Relaxed structures from a DFT study of the etch step (*O)SiF3 + MeOH(g) → *OH + SiF3(OCH3)(g) (MeOH breaking the last Si-O back bond; once the site has reacted with 2 HF) on α-cristobalite SiO2(101) with 4.9 single silanols per nm²

They can include metastable forms, forms that only their symmetry keeps from distorting, and reference structures, such as a clean host or a free molecule. Many lattices were held, and may come from another functional. Learned potentials proposed many of the starting structures, and made any amorphous part.

A slab (1 C, 3 F, 21 H, 64 O and 32 Si atoms), relaxed in r2SCAN+rVV10 with the first 40 atoms held:
121
Lattice="12.8567 0 0 -2.0524 12.6918 0 0 0 25" pbc="T T F"
H 7.08 2.814 6
H 3.353 5.987 6
H -0.375 9.16 6
H 8.755 12.333 6
H 1.73 0.184 6.474
H 10.859 3.357 6.474
H 7.132 6.53 6.474
H 3.405 9.703 6.474
O 5.86 1.102 7.332
O 2.133 4.275 7.332
O 11.262 7.448 7.332
O 7.535 10.621 7.332
Si 6.589 2.542 7.355
Si 2.862 5.715 7.355
Si -0.866 8.888 7.355
Si 8.264 12.061 7.355
Si 2.254 0.295 7.843
O 9.267 0.518 7.774
Si 11.383 3.467 7.843
O 5.539 3.691 7.774
Si 7.656 6.64 7.843
O 1.812 6.864 7.774
Si 3.929 9.813 7.843
O 10.941 10.037 7.774
O 0 2.816 7.898
O 9.129 5.989 7.898
O 5.402 9.162 7.898
O 1.675 12.335 7.898
Si 5.232 0.017 8.345
O 2.383 1.84 8.29
Si 1.505 3.19 8.345
O 11.512 5.013 8.29
Si 10.634 6.363 8.345
O 7.785 8.186 8.29
Si 6.907 9.536 8.345
O 4.058 11.358 8.29
O 7.806 2.577 8.414
O 4.078 5.75 8.414
O 0.351 8.923 8.414
O 9.481 12.096 8.414
Si 5.38 4.894 8.841
Si 9.103 1.721 8.861
O 10.407 2.669 8.869
O 6.677 5.852 8.855
Si 1.649 8.065 8.857
O 2.953 9.022 8.859
Si 10.777 11.236 8.857
O -0.775 12.191 8.862
O 1.506 3.809 9.837
O 10.66 7.084 9.787
O 7.054 10.102 9.837
O 5.24 0.629 9.851
O 5.203 4.29 10.319
O 8.871 1.141 10.373
O 1.465 7.508 10.36
O 10.547 10.687 10.359
H 5.877 12.247 10.697
O 5.413 11.509 11.143
O 9.062 5.588 11.179
Si 9.936 6.942 11.214
Si 6.237 10.105 11.215
Si 4.574 0.504 11.321
O -0.135 2.332 11.281
Si 0.804 3.654 11.283
O 1.521 11.928 11.338
O 5.186 8.906 11.358
O 8.965 8.201 11.516
O -0.104 4.962 11.579
O 3.857 1.865 11.745
Si 5.602 4.781 11.812
Si 9.235 1.571 11.939
O 5.721 6.392 11.854
Si 1.857 7.855 11.9
Si 10.956 10.997 11.899
H 4.404 12.194 11.926
O 9.43 3.168 12.048
O 1.936 9.447 12.137
O 7.054 4.224 12.205
O -0.453 10.378 12.205
O -1.838 12.581 12.181
O 10.68 0.919 12.274
Si 8.618 4.534 12.332
O 3.314 7.276 12.264
O 5.806 0.149 12.375
Si 12.252 1.261 12.414
O 1.938 3.545 12.427
O 11.079 6.901 12.354
Si 4.868 7.659 12.367
O 7.307 10.101 12.43
Si 1.088 10.794 12.433
Si -0.439 6.064 12.72
Si 8.659 9.233 12.726
Si 3.41 2.996 12.831
O 4.443 4.241 12.792
O 8.102 0.981 12.879
O 0.782 7.114 12.855
O 9.878 10.276 12.874
F 6.069 2.259 13.687
O 8.967 5.169 13.79
H 6.248 11.632 13.798
Si 6.77 0.819 13.939
O 12.55 1.879 13.89
O 5.26 8.052 13.886
O 1.281 11.325 13.938
H 9.888 5.097 14.087
O -0.831 5.325 14.119
H 6.204 8.058 14.103
O 8.295 8.418 14.09
O 5.321 11.667 14.081
H 0.59 1.779 14.233
H 8.721 7.564 14.242
H 2.045 11.86 14.209
O 3.198 2.36 14.302
H -0.374 4.51 14.355
H 3.973 1.954 14.712
F 5.424 0.243 14.773
F 7.593 1.178 15.287
H 5.874 10.127 15.344
C 5.165 10.952 15.346
H 4.15 10.567 15.369
H 5.347 11.642 16.167

A slab (1 C, 3 F, 21 H, 64 O and 32 Si atoms), relaxed in r2SCAN+rVV10 with the first 40 atoms held:
121
Lattice="12.8567 0 0 -2.0524 12.6918 0 0 0 25" pbc="T T F"
H 7.08 2.814 6
H 3.353 5.987 6
H -0.375 9.16 6
H 8.755 12.333 6
H 1.73 0.184 6.474
H 10.859 3.357 6.474
H 7.132 6.53 6.474
H 3.405 9.703 6.474
O 5.86 1.102 7.332
O 2.133 4.275 7.332
O 11.262 7.448 7.332
O 7.535 10.621 7.332
Si 6.589 2.542 7.355
Si 2.862 5.715 7.355
Si -0.866 8.888 7.355
Si 8.264 12.061 7.355
Si 2.254 0.295 7.843
O 9.267 0.518 7.774
Si 11.383 3.467 7.843
O 5.539 3.691 7.774
Si 7.656 6.64 7.843
O 1.812 6.864 7.774
Si 3.929 9.813 7.843
O 10.941 10.037 7.774
O 0 2.816 7.898
O 9.129 5.989 7.898
O 5.402 9.162 7.898
O 1.675 12.335 7.898
Si 5.232 0.017 8.345
O 2.383 1.84 8.29
Si 1.505 3.19 8.345
O 11.512 5.013 8.29
Si 10.634 6.363 8.345
O 7.785 8.186 8.29
Si 6.907 9.536 8.345
O 4.058 11.358 8.29
O 7.806 2.577 8.414
O 4.078 5.75 8.414
O 0.351 8.923 8.414
O 9.481 12.096 8.414
Si 9.112 1.725 8.838
Si 10.778 11.237 8.85
O 10.408 2.683 8.865
Si 5.379 4.892 8.851
O 6.681 5.846 8.865
Si 1.651 8.065 8.855
O 2.954 9.02 8.865
O -0.774 12.191 8.866
O 1.509 3.841 9.818
O 10.649 7.01 9.823
O 6.923 10.149 9.834
O 5.252 0.628 9.852
O 8.959 1.14 10.336
O 5.192 4.291 10.338
O 10.547 10.658 10.338
O 1.458 7.488 10.351
O 0.034 2.197 11.246
O 9.105 5.421 11.23
Si 4.504 0.448 11.276
Si 0.818 3.617 11.252
Si 9.946 6.806 11.255
O 5.491 8.444 11.255
Si 6.205 9.899 11.262
O 1.693 11.711 11.295
O 3.419 1.649 11.481
O -0.206 4.827 11.563
O 8.96 8.041 11.575
O 5.08 11.011 11.578
Si 9.438 1.434 11.847
H 5.432 11.876 11.844
Si 5.647 4.481 11.881
Si 1.914 7.704 11.893
Si 11.035 10.875 11.866
O 7.127 3.876 12.137
O -0.37 10.214 12.075
O 10.862 0.784 12.22
O 9.567 3.008 12.165
O 3.378 7.082 12.154
O -1.671 12.446 12.214
O 5.746 6.037 12.277
O 2.021 9.269 12.269
Si 12.432 1.138 12.392
O 1.972 3.657 12.387
Si 8.659 4.335 12.352
O 11.092 6.791 12.399
Si 4.934 7.428 12.396
O 7.373 9.994 12.39
Si 1.158 10.629 12.38
H 6.434 0.841 12.453
O 5.504 0.572 12.555
O 8.245 0.698 12.689
Si 3.273 2.736 12.682
Si -0.432 5.933 12.729
Si 8.701 9.145 12.733
O 4.587 3.671 12.796
O 0.841 6.923 12.826
O 9.968 10.145 12.84
H 8.298 0.494 13.64
O 8.894 4.962 13.836
O -0.146 1.789 13.857
O 5.153 8.074 13.872
O 1.221 11.261 13.876
H 0.781 1.766 14.148
O 2.896 2.014 14.096
H 9.815 4.96 14.139
O -0.787 5.194 14.139
H 4.679 10.896 14.109
H 6.074 8.117 14.168
O 8.347 8.418 14.15
H 2.087 11.462 14.242
H -0.349 4.357 14.332
H 3.413 1.251 14.374
H 8.805 7.599 14.37
H 6.262 10.677 14.885
C 5.268 11.106 15.003
F 6.548 2.238 15.052
O 5.439 12.542 15.143
F 4.931 0.291 15.536
Si 6.395 0.85 15.752
H 4.79 10.687 15.89
F 6.561 1.045 17.296

A slab (1 C, 3 F, 21 H, 64 O and 32 Si atoms), relaxed in r2SCAN+rVV10 with the first 40 atoms held:
121
Lattice="12.8567 0 0 -2.0524 12.6918 0 0 0 25" pbc="T T F"
H 7.08 2.814 6
H 3.353 5.987 6
H -0.375 9.16 6
H 8.755 12.333 6
H 1.73 0.184 6.474
H 10.859 3.357 6.474
H 7.132 6.53 6.474
H 3.405 9.703 6.474
O 5.86 1.102 7.332
O 2.133 4.275 7.332
O 11.262 7.448 7.332
O 7.535 10.621 7.332
Si 6.589 2.542 7.355
Si 2.862 5.715 7.355
Si -0.866 8.888 7.355
Si 8.264 12.061 7.355
Si 2.254 0.295 7.843
O 9.267 0.518 7.774
Si 11.383 3.467 7.843
O 5.539 3.691 7.774
Si 7.656 6.64 7.843
O 1.812 6.864 7.774
Si 3.929 9.813 7.843
O 10.941 10.037 7.774
O 0 2.816 7.898
O 9.129 5.989 7.898
O 5.402 9.162 7.898
O 1.675 12.335 7.898
Si 5.232 0.017 8.345
O 2.383 1.84 8.29
Si 1.505 3.19 8.345
O 11.512 5.013 8.29
Si 10.634 6.363 8.345
O 7.785 8.186 8.29
Si 6.907 9.536 8.345
O 4.058 11.358 8.29
O 7.806 2.577 8.414
O 4.078 5.75 8.414
O 0.351 8.923 8.414
O 9.481 12.096 8.414
Si 9.099 1.716 8.85
O 10.408 2.667 8.865
Si 5.378 4.888 8.855
O 6.678 5.848 8.864
Si 1.651 8.066 8.856
O 2.957 9.027 8.875
Si 10.779 11.239 8.851
O -0.77 12.189 8.866
O 5.282 0.644 9.83
O 1.559 3.851 9.815
O 10.667 7.016 9.82
O 6.88 10.17 9.831
O 8.868 1.126 10.338
O 5.194 4.279 10.34
O 10.562 10.674 10.347
O 1.472 7.507 10.361
O 0.192 2.153 11.241
O 9.16 5.411 11.232
O 5.645 8.298 11.213
Si 4.616 0.461 11.287
Si 0.921 3.596 11.269
Si 10.002 6.791 11.27
Si 6.274 9.789 11.274
O 1.906 11.661 11.329
O 3.459 1.573 11.526
H 4.192 10.624 11.484
O -0.123 4.782 11.598
O 9.022 8.023 11.618
Si 9.496 1.393 11.803
O 5.098 10.832 11.752
O 10.945 0.692 11.917
Si 5.712 4.392 11.873
Si 1.972 7.688 11.895
Si -1.746 10.868 11.86
O 7.207 3.803 12.041
O -0.271 10.225 11.984
O 9.676 2.976 12.066
O 3.449 7.066 12.085
Si 12.456 1.1 12.314
Si 8.732 4.269 12.305
O 5.797 5.935 12.33
O 2.092 9.249 12.313
O -1.59 12.427 12.261
H 6.636 0.631 12.396
O 2.075 3.626 12.404
O 11.172 6.762 12.39
Si 5.013 7.337 12.375
O 7.442 9.983 12.368
Si 1.242 10.628 12.399
O 5.672 0.682 12.477
Si 3.35 2.669 12.727
Si -0.359 5.905 12.745
O 4.684 3.572 12.809
O 0.918 6.897 12.835
Si 8.775 9.148 12.762
O 10.065 10.12 12.848
O 8.496 0.696 12.885
H 5.251 11.361 13.363
O -0.28 1.802 13.782
O 8.919 4.85 13.811
O 5.199 8.054 13.817
O 1.355 11.213 13.902
H 1.383 12.167 14.049
O 3.091 1.894 14.136
H 9.798 4.748 14.199
O -0.695 5.183 14.165
H 6.105 8.112 14.155
O 8.393 8.446 14.18
H 11.801 1.642 14.349
O 5.334 11.779 14.256
H 2.171 1.878 14.426
H -0.235 4.357 14.351
H 8.883 7.661 14.445
Si 8.805 0.321 14.469
F 10.02 1.445 14.636
F 7.711 11.784 14.816
H 4.089 10.284 14.942
C 4.913 10.889 15.316
H 5.748 10.255 15.618
F 7.948 0.924 15.661
H 4.583 11.515 16.142

A slab (1 C, 3 F, 21 H, 64 O and 32 Si atoms), relaxed in r2SCAN+rVV10 with the first 40 atoms held:
121
Lattice="12.8567 0 0 -2.0524 12.6918 0 0 0 25" pbc="T T F"
H 7.08 2.814 6
H 3.353 5.987 6
H -0.375 9.16 6
H 8.755 12.333 6
H 1.73 0.184 6.474
H 10.859 3.357 6.474
H 7.132 6.53 6.474
H 3.405 9.703 6.474
O 5.86 1.102 7.332
O 2.133 4.275 7.332
O 11.262 7.448 7.332
O 7.535 10.621 7.332
Si 6.589 2.542 7.355
Si 2.862 5.715 7.355
Si -0.866 8.888 7.355
Si 8.264 12.061 7.355
Si 2.254 0.295 7.843
O 9.267 0.518 7.774
Si 11.383 3.467 7.843
O 5.539 3.691 7.774
Si 7.656 6.64 7.843
O 1.812 6.864 7.774
Si 3.929 9.813 7.843
O 10.941 10.037 7.774
O 0 2.816 7.898
O 9.129 5.989 7.898
O 5.402 9.162 7.898
O 1.675 12.335 7.898
Si 5.232 0.017 8.345
O 2.383 1.84 8.29
Si 1.505 3.19 8.345
O 11.512 5.013 8.29
Si 10.634 6.363 8.345
O 7.785 8.186 8.29
Si 6.907 9.536 8.345
O 4.058 11.358 8.29
O 7.806 2.577 8.414
O 4.078 5.75 8.414
O 0.351 8.923 8.414
O 9.481 12.096 8.414
Si 9.1 1.717 8.846
O 10.409 2.664 8.869
Si 5.378 4.892 8.855
O 6.679 5.848 8.863
Si 1.651 8.067 8.858
O 2.955 9.023 8.864
Si 10.777 11.238 8.854
O -0.772 12.188 8.864
O 1.55 3.855 9.813
O 10.669 7.023 9.816
O 6.923 10.174 9.824
O 5.298 0.607 9.852
O 8.853 1.117 10.335
O 5.2 4.296 10.347
O 1.471 7.514 10.365
O 10.538 10.686 10.35
H 5.167 11.793 11.059
O 9.13 5.44 11.213
Si 4.554 0.45 11.282
O 0.21 2.161 11.266
Si 0.914 3.616 11.271
Si 9.986 6.812 11.259
O 5.575 8.406 11.271
Si 6.273 9.861 11.265
O 1.727 11.726 11.326
O 3.5 1.671 11.462
O -0.142 4.791 11.593
O 9.013 8.049 11.599
O 5.132 10.987 11.59
Si 9.493 1.422 11.795
O 10.939 0.722 11.905
Si 5.703 4.457 11.881
Si 1.946 7.716 11.906
Si 11.072 10.867 11.87
O 9.66 3.008 12.025
O -0.33 10.191 11.996
O 7.191 3.846 12.076
O 3.42 7.095 12.123
Si 12.451 1.108 12.327
Si 8.728 4.304 12.299
O 5.779 6.006 12.31
O 2.039 9.273 12.325
O -1.609 12.428 12.272
O 2.076 3.676 12.4
O 11.146 6.767 12.387
Si 4.976 7.404 12.41
O 7.424 9.987 12.385
Si 1.176 10.637 12.401
O 5.617 0.501 12.504
H 6.442 1.002 12.482
Si 3.353 2.717 12.699
Si -0.382 5.916 12.74
O 4.69 3.615 12.822
O 0.891 6.908 12.834
Si 8.751 9.146 12.769
O 8.487 0.74 12.874
O 10.024 10.137 12.862
H 5.174 11.506 13.245
O 12.545 1.808 13.797
O 8.95 4.878 13.801
O 5.154 8.078 13.872
O 1.274 11.237 13.901
H 1.217 12.193 14.024
O 3.084 1.882 14.074
H 9.846 4.806 14.159
O -0.73 5.188 14.156
H 6.058 8.191 14.199
O 8.382 8.413 14.171
O 5.442 11.668 14.182
H -0.277 4.358 14.343
Si 8.807 0.318 14.447
H 11.76 1.654 14.353
H 2.186 1.937 14.42
H 8.857 7.611 14.411
F 9.962 1.505 14.649
H 3.983 10.335 14.76
F 7.782 11.84 14.774
C 4.408 11.273 15.113
H 3.646 12.049 15.168
F 7.894 0.863 15.628
H 4.882 11.132 16.082

A slab (1 C, 3 F, 21 H, 64 O and 32 Si atoms), relaxed in r2SCAN+rVV10 with the first 40 atoms held:
121
Lattice="12.8567 0 0 -2.0524 12.6918 0 0 0 25" pbc="T T F"
H 7.08 2.814 6
H 3.353 5.987 6
H -0.375 9.16 6
H 8.755 12.333 6
H 1.73 0.184 6.474
H 10.859 3.357 6.474
H 7.132 6.53 6.474
H 3.405 9.703 6.474
O 5.86 1.102 7.332
O 2.133 4.275 7.332
O 11.262 7.448 7.332
O 7.535 10.621 7.332
Si 6.589 2.542 7.355
Si 2.862 5.715 7.355
Si -0.866 8.888 7.355
Si 8.264 12.061 7.355
Si 2.254 0.295 7.843
O 9.267 0.518 7.774
Si 11.383 3.467 7.843
O 5.539 3.691 7.774
Si 7.656 6.64 7.843
O 1.812 6.864 7.774
Si 3.929 9.813 7.843
O 10.941 10.037 7.774
O 0 2.816 7.898
O 9.129 5.989 7.898
O 5.402 9.162 7.898
O 1.675 12.335 7.898
Si 5.232 0.017 8.345
O 2.383 1.84 8.29
Si 1.505 3.19 8.345
O 11.512 5.013 8.29
Si 10.634 6.363 8.345
O 7.785 8.186 8.29
Si 6.907 9.536 8.345
O 4.058 11.358 8.29
O 7.806 2.577 8.414
O 4.078 5.75 8.414
O 0.351 8.923 8.414
O 9.481 12.096 8.414
Si 9.1 1.715 8.846
Si 5.374 4.892 8.844
O 10.407 2.667 8.87
O 6.682 5.84 8.868
Si 1.655 8.067 8.856
O 2.954 9.026 8.862
Si 10.779 11.24 8.853
O -0.77 12.192 8.866
O 5.264 0.664 9.825
O 1.544 3.871 9.806
O 10.659 6.968 9.843
O 6.938 10.159 9.83
O 8.869 1.11 10.334
O 5.15 4.277 10.321
O 1.496 7.515 10.364
O 10.576 10.696 10.36
Si 4.563 0.487 11.259
O 0.232 2.181 11.269
Si 0.919 3.644 11.27
Si 10.024 6.796 11.316
O 5.611 8.425 11.297
Si 6.281 9.9 11.286
O 9.133 5.443 11.356
O 1.826 11.735 11.37
O 3.483 1.67 11.487
O -0.144 4.805 11.609
O 9.072 8.061 11.621
O 5.126 10.978 11.623
Si 9.516 1.379 11.789
Si 5.698 4.434 11.833
H 5.411 11.875 11.847
O 10.976 0.712 11.88
Si 1.998 7.716 11.897
Si -1.734 10.893 11.872
O 7.163 3.739 11.955
O -0.268 10.239 12.013
O 9.634 2.964 12.072
O 3.469 7.083 12.11
O 5.835 5.98 12.243
Si 12.475 1.124 12.321
H 6.282 1.451 12.326
Si 8.671 4.241 12.323
O 2.105 9.275 12.315
O -1.566 12.454 12.28
O 5.712 0.673 12.427
O 2.095 3.717 12.383
O 11.193 6.761 12.432
Si 5.029 7.38 12.397
O 7.475 10.022 12.381
Si 1.249 10.634 12.418
Si 3.343 2.743 12.703
O 4.704 3.613 12.813
Si -0.316 5.923 12.784
O 0.935 6.943 12.832
Si 8.797 9.177 12.762
O 8.537 0.647 12.872
O 10.079 10.162 12.87
O 12.528 1.828 13.791
O 8.779 4.775 13.85
H 4.277 12.688 13.812
O 5.233 7.955 13.899
O 1.4 11.216 13.926
O 3.074 1.916 14.081
H 1.143 12.132 14.091
H -0.65 4.281 14.246
O -0.434 5.219 14.233
H 6.146 8.016 14.214
O 8.428 8.475 14.185
H 5.621 10.515 14.245
H 11.744 1.666 14.341
Si 8.527 0.765 14.52
H 2.236 2.097 14.52
H 8.601 4.133 14.547
H 9.017 7.792 14.521
H 3.855 10.658 14.487
F 9.937 1.648 14.63
O 4.88 12.45 14.562
C 4.833 11.01 14.806
F 7.638 2.002 15.02
F 7.058 12.324 15.475
H 4.968 10.861 15.874

A slab (1 C, 3 F, 21 H, 64 O and 32 Si atoms), relaxed in r2SCAN+rVV10 with the first 40 atoms held:
121
Lattice="12.8567 0 0 -2.0524 12.6918 0 0 0 25" pbc="T T F"
H 7.08 2.814 6
H 3.353 5.987 6
H -0.375 9.16 6
H 8.755 12.333 6
H 1.73 0.184 6.474
H 10.859 3.357 6.474
H 7.132 6.53 6.474
H 3.405 9.703 6.474
O 5.86 1.102 7.332
O 2.133 4.275 7.332
O 11.262 7.448 7.332
O 7.535 10.621 7.332
Si 6.589 2.542 7.355
Si 2.862 5.715 7.355
Si -0.866 8.888 7.355
Si 8.264 12.061 7.355
Si 2.254 0.295 7.843
O 9.267 0.518 7.774
Si 11.383 3.467 7.843
O 5.539 3.691 7.774
Si 7.656 6.64 7.843
O 1.812 6.864 7.774
Si 3.929 9.813 7.843
O 10.941 10.037 7.774
O 0 2.816 7.898
O 9.129 5.989 7.898
O 5.402 9.162 7.898
O 1.675 12.335 7.898
Si 5.232 0.017 8.345
O 2.383 1.84 8.29
Si 1.505 3.19 8.345
O 11.512 5.013 8.29
Si 10.634 6.363 8.345
O 7.785 8.186 8.29
Si 6.907 9.536 8.345
O 4.058 11.358 8.29
O 7.806 2.577 8.414
O 4.078 5.75 8.414
O 0.351 8.923 8.414
O 9.481 12.096 8.414
Si 9.106 1.72 8.849
O 10.408 2.673 8.869
Si 5.378 4.893 8.855
O 6.679 5.85 8.862
Si 1.65 8.064 8.851
O 2.954 9.019 8.865
Si 10.778 11.238 8.853
O -0.776 12.192 8.862
O 1.543 3.875 9.803
O 10.663 7.046 9.806
O 6.939 10.156 9.831
O 5.258 0.603 9.851
O 1.454 7.474 10.343
O 10.547 10.68 10.35
O 8.921 1.13 10.358
O 5.203 4.322 10.355
H 5.41 12.021 10.959
O 0.108 2.231 11.215
Si 0.873 3.658 11.248
O 9.049 5.548 11.208
Si 9.946 6.893 11.236
O 1.574 11.75 11.237
Si 4.491 0.432 11.272
O 5.403 8.586 11.328
Si 6.207 9.987 11.26
O 5.157 11.219 11.438
O 3.539 1.723 11.497
O 8.997 8.158 11.543
O -0.165 4.859 11.556
Si 9.474 1.534 11.836
Si 5.664 4.551 11.894
Si 1.892 7.734 11.88
Si 11.028 10.916 11.88
O 9.613 3.128 12.005
O 10.906 0.87 12.132
O -0.397 10.223 12.112
O 7.147 3.967 12.157
O 5.747 6.129 12.244
O 3.352 7.112 12.179
O 2.006 9.306 12.207
O -1.647 12.488 12.208
Si 8.684 4.42 12.313
Si 12.471 1.192 12.361
O 2.023 3.695 12.385
O 11.091 6.821 12.378
Si 4.898 7.49 12.416
O 7.344 10.049 12.406
Si 1.138 10.667 12.376
O 5.542 0.445 12.505
H 4.045 12.34 12.543
Si 3.33 2.786 12.705
Si -0.436 5.962 12.714
Si 8.69 9.214 12.737
O 4.613 3.765 12.837
O 0.822 6.973 12.832
O 8.409 0.931 12.889
O 9.934 10.237 12.864
O -0.129 1.864 13.82
O 8.976 4.988 13.808
O 1.369 11.299 13.84
O 5.082 8.108 13.916
H 0.784 1.811 14.146
O 2.957 2.008 14.086
H 9.903 4.979 14.094
O -0.797 5.211 14.117
O 8.336 8.427 14.118
H 5.996 8.237 14.213
H 3.419 1.178 14.268
H -0.393 4.351 14.284
H 8.791 7.6 14.312
Si 7.942 0.746 14.4
H 2.023 10.806 14.405
F 5.187 12.042 14.562
F 6.954 1.872 14.85
H 3.818 9.44 14.765
H 2.088 7.938 15.016
O 3.048 9.79 15.24
F 9.177 0.779 15.367
C 2.34 8.674 15.786
H 1.417 9.06 16.22
H 2.929 8.187 16.57

A slab (18 H, 63 O and 31 Si atoms), relaxed in r2SCAN+rVV10 with the first 40 atoms held:
112
Lattice="12.8567 0 0 -2.0524 12.6918 0 0 0 25" pbc="T T F"
H 7.08 2.814 6
H 3.353 5.987 6
H -0.375 9.16 6
H 8.755 12.333 6
H 1.73 0.184 6.474
H 10.859 3.357 6.474
H 7.132 6.53 6.474
H 3.405 9.703 6.474
O 5.86 1.102 7.332
O 2.133 4.275 7.332
O 11.262 7.448 7.332
O 7.535 10.621 7.332
Si 6.589 2.542 7.355
Si 2.862 5.715 7.355
Si -0.866 8.888 7.355
Si 8.264 12.061 7.355
Si 2.254 0.295 7.843
O 9.267 0.518 7.774
Si 11.383 3.467 7.843
O 5.539 3.691 7.774
Si 7.656 6.64 7.843
O 1.812 6.864 7.774
Si 3.929 9.813 7.843
O 10.941 10.037 7.774
O 0 2.816 7.898
O 9.129 5.989 7.898
O 5.402 9.162 7.898
O 1.675 12.335 7.898
Si 5.232 0.017 8.345
O 2.383 1.84 8.29
Si 1.505 3.19 8.345
O 11.512 5.013 8.29
Si 10.634 6.363 8.345
O 7.785 8.186 8.29
Si 6.907 9.536 8.345
O 4.058 11.358 8.29
O 7.806 2.577 8.414
O 4.078 5.75 8.414
O 0.351 8.923 8.414
O 9.481 12.096 8.414
Si 9.109 1.723 8.84
O 10.408 2.678 8.866
Si 5.379 4.893 8.851
O 6.681 5.846 8.864
Si 1.651 8.066 8.852
O 2.955 9.019 8.865
Si 10.779 11.238 8.85
O -0.774 12.193 8.865
O 5.27 0.635 9.846
O 1.515 3.85 9.815
O 10.655 7.017 9.819
O 6.915 10.151 9.834
O 8.941 1.143 10.344
O 5.191 4.295 10.341
O 1.446 7.49 10.348
O 10.565 10.662 10.343
O 0.036 2.216 11.241
O 9.09 5.451 11.227
Si 4.506 0.452 11.258
Si 0.829 3.631 11.252
Si 9.946 6.828 11.25
O 5.513 8.436 11.265
Si 6.205 9.902 11.269
O 1.68 11.721 11.258
O 3.421 1.658 11.436
O -0.192 4.843 11.563
O 8.974 8.072 11.565
O 5.063 10.996 11.585
Si 9.446 1.456 11.841
Si 5.641 4.481 11.886
Si 1.914 7.71 11.885
Si 11.043 10.894 11.872
H 5.382 11.852 11.903
O 9.571 3.033 12.136
O 7.127 3.884 12.142
O 3.376 7.081 12.129
O -0.361 10.247 12.113
O 10.867 0.804 12.218
O -1.665 12.468 12.208
Si 8.658 4.355 12.342
O 5.732 6.032 12.296
O 2.025 9.278 12.252
Si 12.438 1.159 12.388
O 1.984 3.66 12.387
O 11.092 6.8 12.395
Si 4.927 7.432 12.402
O 7.379 10.016 12.388
Si 1.181 10.647 12.365
H 6.394 0.87 12.516
O 5.478 0.558 12.554
Si 3.275 2.716 12.662
Si -0.429 5.948 12.727
Si 8.706 9.165 12.734
O 8.281 0.728 12.753
O 4.591 3.651 12.796
O 0.84 6.942 12.827
O 9.969 10.174 12.845
H 8.527 0.463 13.645
O 8.905 4.969 13.829
O -0.14 1.807 13.854
O 5.094 8.081 13.876
O 1.335 11.307 13.852
O 2.897 1.935 14.046
H 0.79 1.786 14.138
H 9.828 4.971 14.126
O -0.788 5.209 14.136
O 8.367 8.423 14.143
H 3.312 1.075 14.19
H 5.996 8.241 14.183
H 2.214 11.233 14.235
H -0.341 4.378 14.333
H 8.778 7.57 14.32
